Relaxed structures from a DFT study of these cases, among others:
- a bilayer of MoSSe (S-Mo-Se from the bottom) on WSe2 in AbA BcB stacking; sites lettered from the bottom, anions in capitals, strained to a common lattice
- a bilayer of MoSSe (S-Mo-Se from the bottom) on WSe2 in AbA CaC stacking; sites lettered from the bottom, anions in capitals, strained to a common lattice
- a bilayer of MoSSe (S-Mo-Se from the bottom) on WSe2 midway between AbA BcB and AbA CaC stacking; sites lettered from the bottom, anions in capitals, strained to a common lattice
- a bilayer of MoSSe (S-Mo-Se from the bottom) on WSe2 in AbA AbA stacking; sites lettered from the bottom, anions in capitals, strained to a common lattice
- a bilayer of MoSSe (S-Mo-Se from the bottom) on WSe2 sliding from AbA BcB to AbA CaC stacking; sites lettered from the bottom, anions in capitals, strained to a common lattice
- a bilayer of MoSSe (S-Mo-Se from the bottom) on WSe2 with its upper layer shifted 1/6 of the cell's long diagonal from AbA AbA stacking; sites lettered from the bottom, anions in capitals, strained to a common lattice
- a bilayer of MoSSe (S-Mo-Se from the bottom) on WSe2 with its upper layer shifted 5/12 of the cell's long diagonal from AbA AbA stacking; sites lettered from the bottom, anions in capitals, strained to a common lattice
- a bilayer of MoSSe (S-Mo-Se from the bottom) on WSe2 with its upper layer shifted 7/12 of the cell's long diagonal from AbA AbA stacking; sites lettered from the bottom, anions in capitals, strained to a common lattice

They can include metastable forms, forms that only their symmetry keeps from distorting, and reference structures, such as a clean host or a free molecule. Many lattices were held, and may come from another functional.

A free-standing sheet (1 Mo, 1 S, 3 Se and 1 W atoms), relaxed in r2SCAN+rVV10:
6
Lattice="2.8308 -1.6344 0 2.8308 1.6344 0 0 0 24" pbc="T T F"
Se 0 0 6.829
W 1.887 0 8.509
Se 0 0 10.189
S 0 0 13.972
Mo 1.887 0 15.487
Se 0 0 17.17

A free-standing sheet (1 Mo, 1 S, 3 Se and 1 W atoms), relaxed in r2SCAN+rVV10 with the layers' lateral shift held:
6
Lattice="2.8308 -1.6344 0 2.8308 1.6344 0 0 0 24" pbc="T T F"
Se 0.003 0 6.961
W 1.888 0 8.641
Se 5.659 0 10.321
S 0.947 0 13.84
Mo 2.83 0 15.355
Se 0.941 0 17.038

A free-standing sheet (1 Mo, 1 S, 3 Se and 1 W atoms), relaxed in r2SCAN+rVV10:
6
Lattice="2.8308 -1.6344 0 2.8308 1.6344 0 0 0 24" pbc="T T F"
Se 0 0 7.147
W 1.887 0 8.827
Se 0 0 10.507
S 1.887 0 13.654
Mo 3.774 0 15.169
Se 1.887 0 16.853

A free-standing sheet (1 Mo, 1 S, 3 Se and 1 W atoms), relaxed in r2SCAN+rVV10 with the layers' lateral shift held:
6
Lattice="2.8308 -1.6344 0 2.8308 1.6344 0 0 0 24" pbc="T T F"
Se 5.66 0 7.115
W 1.887 0 8.794
Se 0.002 0 10.474
S 2.357 0 13.687
Mo 4.247 0 15.202
Se 2.36 0 16.885

A free-standing sheet (1 Mo, 1 S, 3 Se and 1 W atoms), relaxed in r2SCAN+rVV10 with the layers' lateral shift held:
6
Lattice="2.8308 -1.6344 0 2.8308 1.6344 0 0 0 24" pbc="T T F"
Se 0 0 7.086
W 1.887 0 8.766
Se 0 0 10.446
S 2.831 0 13.715
Mo 4.718 0 15.231
Se 2.831 0 16.913

A free-standing sheet (1 Mo, 1 S, 3 Se and 1 W atoms), relaxed in r2SCAN+rVV10 with the layers' lateral shift held:
6
Lattice="2.8308 -1.6344 0 2.8308 1.6344 0 0 0 24" pbc="T T F"
Se 0.001 0 7.103
W 1.887 0 8.783
Se 5.661 0 10.463
S 3.304 0 13.698
Mo 5.19 0 15.214
Se 3.301 0 16.896

A free-standing sheet (1 Mo, 1 S, 3 Se and 1 W atoms), relaxed in r2SCAN+rVV10:
6
Lattice="2.8308 -1.6344 0 2.8308 1.6344 0 0 0 24" pbc="T T F"
Se 0 0 7.126
W 1.887 0 8.806
Se 0 0 10.486
S 3.774 0 13.675
Mo 0 0 15.191
Se 3.774 0 16.874

A free-standing sheet (1 Mo, 1 S, 3 Se and 1 W atoms), relaxed in r2SCAN+rVV10 with the layers' lateral shift held:
6
Lattice="2.8308 -1.6344 0 2.8308 1.6344 0 0 0 24" pbc="T T F"
Se 5.659 0 6.958
W 1.887 0 8.638
Se 0.003 0 10.318
S 4.715 0 13.843
Mo 0.944 0 15.358
Se 4.721 0 17.041

A free-standing sheet (1 Mo, 1 S, 3 Se and 1 W atoms), relaxed in rev-vdW-DF2:
6
Lattice="2.8254 -1.6313 0 2.8254 1.6313 0 0 0 24" pbc="T T F"
Se 0 0 6.838
W 1.884 0 8.538
Se 0 0 10.24
S 0 0 13.935
Mo 1.884 0 15.462
Se 0 0 17.162

A free-standing sheet (1 Mo, 1 S, 3 Se and 1 W atoms), relaxed in rev-vdW-DF2 with the layers' lateral shift held:
6
Lattice="2.8254 -1.6313 0 2.8254 1.6313 0 0 0 24" pbc="T T F"
Se 0.003 0 6.964
W 1.884 0 8.664
Se 5.648 0 10.366
S 0.945 0 13.809
Mo 2.825 0 15.335
Se 0.939 0 17.036

A free-standing sheet (1 Mo, 1 S, 3 Se and 1 W atoms), relaxed in rev-vdW-DF2:
6
Lattice="2.8254 -1.6313 0 2.8254 1.6313 0 0 0 24" pbc="T T F"
Se 0 0 7.164
W 1.884 0 8.864
Se 0 0 10.566
S 1.884 0 13.609
Mo 3.767 0 15.136
Se 1.884 0 16.836

A free-standing sheet (1 Mo, 1 S, 3 Se and 1 W atoms), relaxed in rev-vdW-DF2 with the layers' lateral shift held:
6
Lattice="2.8254 -1.6313 0 2.8254 1.6313 0 0 0 24" pbc="T T F"
Se 5.649 0 7.125
W 1.884 0 8.825
Se 0.002 0 10.527
S 2.353 0 13.648
Mo 4.238 0 15.174
Se 2.356 0 16.875

A free-standing sheet (1 Mo, 1 S, 3 Se and 1 W atoms), relaxed in rev-vdW-DF2 with the layers' lateral shift held:
6
Lattice="2.8254 -1.6313 0 2.8254 1.6313 0 0 0 24" pbc="T T F"
Se 5.65 0 7.091
W 1.884 0 8.791
Se 0.001 0 10.493
S 2.826 0 13.682
Mo 4.709 0 15.209
Se 2.825 0 16.909

A free-standing sheet (1 Mo, 1 S, 3 Se and 1 W atoms), relaxed in rev-vdW-DF2 with the layers' lateral shift held:
6
Lattice="2.8254 -1.6313 0 2.8254 1.6313 0 0 0 24" pbc="T T F"
Se 0.001 0 7.109
W 1.884 0 8.809
Se 5.65 0 10.51
S 3.298 0 13.664
Mo 5.18 0 15.191
Se 3.295 0 16.891

A free-standing sheet (1 Mo, 1 S, 3 Se and 1 W atoms), relaxed in rev-vdW-DF2:
6
Lattice="2.8254 -1.6313 0 2.8254 1.6313 0 0 0 24" pbc="T T F"
Se 0 0 7.137
W 1.884 0 8.837
Se 0 0 10.538
S 3.767 0 13.636
Mo 0 0 15.164
Se 3.767 0 16.863

A free-standing sheet (1 Mo, 1 S, 3 Se and 1 W atoms), relaxed in rev-vdW-DF2 with the layers' lateral shift held:
6
Lattice="2.8254 -1.6313 0 2.8254 1.6313 0 0 0 24" pbc="T T F"
Se 5.648 0 6.96
W 1.883 0 8.66
Se 0.003 0 10.362
S 4.706 0 13.813
Mo 0.942 0 15.339
Se 4.712 0 17.04

A free-standing sheet (1 Mo, 1 S, 3 Se and 1 W atoms), relaxed in optB86b-vdW:
6
Lattice="2.8234 -1.6301 0 2.8234 1.6301 0 0 0 24" pbc="T T F"
Se 0 0 6.834
W 1.882 0 8.534
Se 0 0 10.237
S 0 0 13.939
Mo 1.882 0 15.465
Se 0 0 17.166

A free-standing sheet (1 Mo, 1 S, 3 Se and 1 W atoms), relaxed in optB86b-vdW with the layers' lateral shift held:
6
Lattice="2.8234 -1.6301 0 2.8234 1.6301 0 0 0 24" pbc="T T F"
Se 0.003 0 6.958
W 1.883 0 8.659
Se 5.643 0 10.361
S 0.944 0 13.814
Mo 2.823 0 15.341
Se 0.938 0 17.042

A free-standing sheet (1 Mo, 1 S, 3 Se and 1 W atoms), relaxed in optB86b-vdW:
6
Lattice="2.8234 -1.6301 0 2.8234 1.6301 0 0 0 24" pbc="T T F"
Se 0 0 7.155
W 1.882 0 8.856
Se 0 0 10.558
S 1.882 0 13.617
Mo 3.765 0 15.144
Se 1.882 0 16.845

A free-standing sheet (1 Mo, 1 S, 3 Se and 1 W atoms), relaxed in optB86b-vdW with the layers' lateral shift held:
6
Lattice="2.8234 -1.6301 0 2.8234 1.6301 0 0 0 24" pbc="T T F"
Se 5.645 0 7.117
W 1.882 0 8.818
Se 0.002 0 10.52
S 2.351 0 13.655
Mo 4.235 0 15.182
Se 2.354 0 16.883

A free-standing sheet (1 Mo, 1 S, 3 Se and 1 W atoms), relaxed in optB86b-vdW with the layers' lateral shift held:
6
Lattice="2.8234 -1.6301 0 2.8234 1.6301 0 0 0 24" pbc="T T F"
Se 5.646 0 7.083
W 1.882 0 8.783
Se 0.001 0 10.486
S 2.824 0 13.689
Mo 4.706 0 15.217
Se 2.823 0 16.917

A free-standing sheet (1 Mo, 1 S, 3 Se and 1 W atoms), relaxed in optB86b-vdW with the layers' lateral shift held:
6
Lattice="2.8234 -1.6301 0 2.8234 1.6301 0 0 0 24" pbc="T T F"
Se 0.001 0 7.1
W 1.882 0 8.801
Se 5.646 0 10.503
S 3.296 0 13.672
Mo 5.176 0 15.2
Se 3.292 0 16.9

A free-standing sheet (1 Mo, 1 S, 3 Se and 1 W atoms), relaxed in optB86b-vdW:
6
Lattice="2.8234 -1.6301 0 2.8234 1.6301 0 0 0 24" pbc="T T F"
Se 0 0 7.125
W 1.882 0 8.826
Se 0 0 10.528
S 3.765 0 13.646
Mo 0 0 15.175
Se 3.765 0 16.875

A free-standing sheet (1 Mo, 1 S, 3 Se and 1 W atoms), relaxed in optB86b-vdW with the layers' lateral shift held:
6
Lattice="2.8234 -1.6301 0 2.8234 1.6301 0 0 0 24" pbc="T T F"
Se 5.644 0 6.954
W 1.882 0 8.655
Se 0.003 0 10.358
S 4.702 0 13.818
Mo 0.941 0 15.345
Se 4.709 0 17.046

A free-standing sheet (1 Mo, 1 S, 3 Se and 1 W atoms), relaxed in LDA:
6
Lattice="2.7853 -1.6081 0 2.7853 1.6081 0 0 0 24" pbc="T T F"
Se 0 0 6.862
W 1.857 0 8.547
Se 0 0 10.233
S 0 0 13.943
Mo 1.857 0 15.455
Se 0 0 17.138

A free-standing sheet (1 Mo, 1 S, 3 Se and 1 W atoms), relaxed in LDA with the layers' lateral shift held:
6
Lattice="2.7853 -1.6081 0 2.7853 1.6081 0 0 0 24" pbc="T T F"
Se 0.003 0 7.01
W 1.857 0 8.695
Se 5.568 0 10.382
S 0.931 0 13.794
Mo 2.785 0 15.306
Se 0.926 0 16.989

A free-standing sheet (1 Mo, 1 S, 3 Se and 1 W atoms), relaxed in LDA:
6
Lattice="2.7853 -1.6081 0 2.7853 1.6081 0 0 0 24" pbc="T T F"
Se 0 0 7.26
W 1.857 0 8.945
Se 0 0 10.632
S 1.857 0 13.544
Mo 3.714 0 15.056
Se 1.857 0 16.74

A free-standing sheet (1 Mo, 1 S, 3 Se and 1 W atoms), relaxed in LDA with the layers' lateral shift held:
6
Lattice="2.7853 -1.6081 0 2.7853 1.6081 0 0 0 24" pbc="T T F"
Se 5.568 0 7.212
W 1.857 0 8.897
Se 0.002 0 10.584
S 2.32 0 13.592
Mo 4.178 0 15.104
Se 2.322 0 16.788

A free-standing sheet (1 Mo, 1 S, 3 Se and 1 W atoms), relaxed in LDA with the layers' lateral shift held:
6
Lattice="2.7853 -1.6081 0 2.7853 1.6081 0 0 0 24" pbc="T T F"
Se 5.57 0 7.168
W 1.857 0 8.853
Se 0.001 0 10.54
S 2.786 0 13.636
Mo 4.642 0 15.148
Se 2.785 0 16.832

A free-standing sheet (1 Mo, 1 S, 3 Se and 1 W atoms), relaxed in LDA with the layers' lateral shift held:
6
Lattice="2.7853 -1.6081 0 2.7853 1.6081 0 0 0 24" pbc="T T F"
Se 0.001 0 7.188
W 1.857 0 8.873
Se 5.57 0 10.56
S 3.251 0 13.615
Mo 5.106 0 15.128
Se 3.248 0 16.811

A free-standing sheet (1 Mo, 1 S, 3 Se and 1 W atoms), relaxed in LDA:
6
Lattice="2.7853 -1.6081 0 2.7853 1.6081 0 0 0 24" pbc="T T F"
Se 0 0 7.222
W 1.857 0 8.908
Se 0 0 10.594
S 3.714 0 13.581
Mo 0 0 15.095
Se 3.714 0 16.777

A free-standing sheet (1 Mo, 1 S, 3 Se and 1 W atoms), relaxed in LDA with the layers' lateral shift held:
6
Lattice="2.7853 -1.6081 0 2.7853 1.6081 0 0 0 24" pbc="T T F"
Se 5.568 0 7.005
W 1.857 0 8.69
Se 0.002 0 10.377
S 4.639 0 13.799
Mo 0.929 0 15.311
Se 4.645 0 16.995

A free-standing sheet (1 Mo, 1 S, 3 Se and 1 W atoms), relaxed in r2SCAN+rVV10 with the layers' lateral shift held:
6
Lattice="2.8308 -1.6344 0 2.8308 1.6344 0 0 0 24" pbc="T T F"
Se 2.831 1.631 7.032
W 1.887 0 8.712
Se 2.831 -1.631 10.392
S 2.831 0.405 13.77
Mo 4.718 0.409 15.285
Se 2.831 0.412 16.968
